Relaxed crystal structures

Sc2O2(SeO3) (P-1), relaxed in r2SCAN+rVV10:
{"group": "P-1", "cell": {"a": 5.133, "b": 5.178, "c": 8.284, "alpha": 75.5, "beta": 82.63, "gamma": 81.93}, "sites": [["Sc", "2i", 0.2376, 0.9509, 0.1306], ["Sc", "2i", 0.7322, 0.4448, 0.1176], ["Se", "2i", 0.2343, 0.237, 0.4131], ["O", "2i", 0.4973, 0.2353, 0.0234], ["O", "2i", 0.9861, 0.7407, 0.0451], ["O", "2i", -0.0211, 0.2152, 0.296], ["O", "2i", 0.4217, 0.9763, 0.3539], ["O", "2i", 0.3823, 0.5055, 0.2914]]}

Sc2O2(SeO3) (P21/c), relaxed in r2SCAN+rVV10:
{"group": "P2_1/c", "cell": {"a": 7.849, "b": 5.255, "c": 11.176, "beta": 112.93}, "sites": [["Sc", "4e", 0.0194, 0.0462, 0.1502], ["Sc", "4e", 0.1996, 0.0204, 0.4987], ["Se", "4e", 0.4056, 0.1046, 0.8344], ["O", "4e", 0.0369, 0.7499, 0.5324], ["O", "4e", 0.1139, 0.6385, 0.8206], ["O", "4e", 0.259, 0.1355, 0.9153], ["O", "4e", 0.2676, 0.2313, 0.6866], ["O", "4e", 0.4536, 0.6487, 0.1012]]}

Sc2O2(SeO3) (P-1), no spin, relaxed in r2SCAN+rVV10:
{"group": "P-1", "cell": {"a": 5.328, "b": 8.188, "c": 6.251, "alpha": 59.55, "beta": 89.7, "gamma": 70.8}, "sites": [["Sc", "2i", 0.4028, 0.1956, 0.0094], ["Sc", "2i", 0.7934, 0.4178, -0.0231], ["Se", "2i", 0.0771, 0.8439, 0.3591], ["O", "2i", 0.3405, 0.9054, 0.2134], ["O", "2i", 0.8085, 0.079, 0.2212], ["O", "2i", 0.9784, 0.7307, 0.2225], ["O", "2i", 0.1711, 0.3078, 0.1882], ["O", "2i", 0.574, 0.5327, 0.1771]]}

Sc2O2(SeO3) (P21/c), no spin, relaxed in r2SCAN+rVV10:
{"group": "P2_1/c", "cell": {"a": 8.749, "b": 5.213, "c": 11.387, "beta": 115.3}, "sites": [["Sc", "4e", 0.0291, 0.0451, 0.15], ["Sc", "4e", 0.1736, 0.476, -0.0044], ["Se", "4e", 0.3996, 0.0245, 0.106], ["O", "4e", 0.0332, 0.752, 0.5324], ["O", "4e", 0.0784, 0.6258, 0.8192], ["O", "4e", 0.2619, 0.1124, 0.9485], ["O", "4e", 0.2755, 0.1599, 0.1743], ["O", "4e", 0.3789, 0.7041, 0.1066]]}

Sc2(SeO3)3 (R3m), relaxed in r2SCAN+rVV10:
{"group": "R3m", "cell": {"a": 5.651, "c": 23.412}, "sites": [["Sc", "3a", 0, 0, 0], ["Sc", "3a", 0, 0, 0.1406], ["Se", "3a", 0, 0, 0.3258], ["Se", "3a", 0, 0, 0.479], ["Se", "3a", 0, 0, 0.706], ["O", "9b", 0.1623, 0.8377, 0.7353], ["O", "9b", 0.179, 0.821, 0.9603], ["O", "9b", 0.1796, 0.8204, 0.1784]]}

SeO2 (Pbcm), no spin, relaxed in r2SCAN+rVV10:
{"group": "Pbcm", "cell": {"a": 3.831, "b": 8.516, "c": 5.133}, "sites": [["Se", "4d", 0.9997, 0.1438, 0.25], ["O", "4d", 0.2299, 0.984, 0.25], ["O", "4c", 0.2361, 0.25, 0]]}

SeO2 (P21/m), no spin, relaxed in r2SCAN+rVV10:
{"group": "P2_1/m", "cell": {"a": 4.698, "b": 5.142, "c": 7.77, "beta": 100.36}, "sites": [["Se", "2e", 0.1296, 0.25, 0.1491], ["Se", "2e", 0.6445, 0.25, 0.6456], ["O", "2e", 0.6157, 0.25, 0.4348], ["O", "2e", 0.8073, 0.25, 0.0297], ["O", "4f", 0.0773, 0.5045, 0.2995]]}

SeO2 (Cmce), no spin, relaxed in r2SCAN+rVV10:
{"group": "Cmce", "cell": {"a": 5.09, "b": 20.258, "c": 11.385}, "sites": [["Se", "8f", 0, 0.1057, 0.0316], ["Se", "8f", 0, 0.6931, 0.0179], ["Se", "8f", 0, 0.4838, 0.1679], ["O", "8f", 0, 0.0405, 0.1152], ["O", "8f", 0, 0.7651, 0.0807], ["O", "8f", 0, 0.4353, 0.0537], ["O", "16g", 0.2503, 0.1528, 0.1055], ["O", "8e", 0.25, 0.9405, 0.25]]}

SeO2 (Cmce), relaxed in r2SCAN+rVV10:
{"group": "Cmce", "cell": {"a": 5.107, "b": 36.88, "c": 11.125}, "sites": [["Se", "8f", 0, 0.059, 0.035], ["Se", "8f", 0, 0.607, 0.0274], ["Se", "8f", 0, 0.1708, -0.0018], ["Se", "8f", 0, 0.7175, -0.0077], ["Se", "8f", 0, 0.4904, 0.1665], ["O", "8f", 0, 0.0223, 0.116], ["O", "8f", 0, 0.6457, 0.0969], ["O", "8f", 0, 0.1315, 0.9325], ["O", "8f", 0, 0.7552, 0.917], ["O", "8f", 0, 0.4636, 0.0499], ["O", "16g", 0.2502, 0.0839, 0.1136], ["O", "16g", 0.2502, 0.1932, 0.9109], ["O", "8e", 0.25, 0.9666, 0.25]]}
